Relaxed crystal structures

MoIr3 (P63/mmc), relaxed in PBE:
{"group": "P6_3/mmc", "cell": {"a": 5.536, "c": 4.413}, "sites": [["Mo", "2c", "1/3", "2/3", 0.25], ["Ir", "6h", 0.8335, 0.667, 0.25]]}

WCo3 (P63/mmc), relaxed in PBE:
{"group": "P6_3/mmc", "cell": {"a": 5.109, "c": 4.096}, "sites": [["W", "2c", "1/3", "2/3", 0.25], ["Co", "6h", 0.8379, 0.6758, 0.25]]}

ReIr3 (P63/mmc), relaxed in PBE:
{"group": "P6_3/mmc", "cell": {"a": 5.524, "c": 4.399}, "sites": [["Re", "2c", "1/3", "2/3", 0.25], ["Ir", "6h", 0.8326, 0.6652, 0.25]]}

TaIr3 (P63/mmc), relaxed in PBE:
{"group": "P6_3/mmc", "cell": {"a": 5.576, "c": 4.483}, "sites": [["Ta", "2c", "1/3", "2/3", 0.25], ["Ir", "6h", 0.8359, 0.6718, 0.25]]}

ReOs3 (P63/mmc), relaxed in PBE:
{"group": "P6_3/mmc", "cell": {"a": 5.525, "c": 4.361}, "sites": [["Re", "2c", "1/3", "2/3", 0.25], ["Os", "6h", 0.8327, 0.6654, 0.25]]}

TaOs3 (P63/mmc), relaxed in PBE:
{"group": "P6_3/mmc", "cell": {"a": 5.601, "c": 4.467}, "sites": [["Ta", "2c", "1/3", "2/3", 0.25], ["Os", "6h", 0.8347, 0.6694, 0.25]]}

VOs3 (P63/mmc), relaxed in PBE:
{"group": "P6_3/mmc", "cell": {"a": 5.473, "c": 4.336}, "sites": [["V", "2c", "1/3", "2/3", 0.25], ["Os", "6h", 0.8312, 0.6624, 0.25]]}

Re3Ir (P63/mmc), relaxed in PBE:
{"group": "P6_3/mmc", "cell": {"a": 5.565, "c": 4.402}, "sites": [["Ir", "2c", "1/3", "2/3", 0.25], ["Re", "6h", 0.8381, 0.6762, 0.25]]}

WRh3 (P63/mmc), relaxed in PBE:
{"group": "P6_3/mmc", "cell": {"a": 5.504, "c": 4.373}, "sites": [["W", "2c", "1/3", "2/3", 0.25], ["Rh", "6h", 0.833, 0.666, 0.25]]}
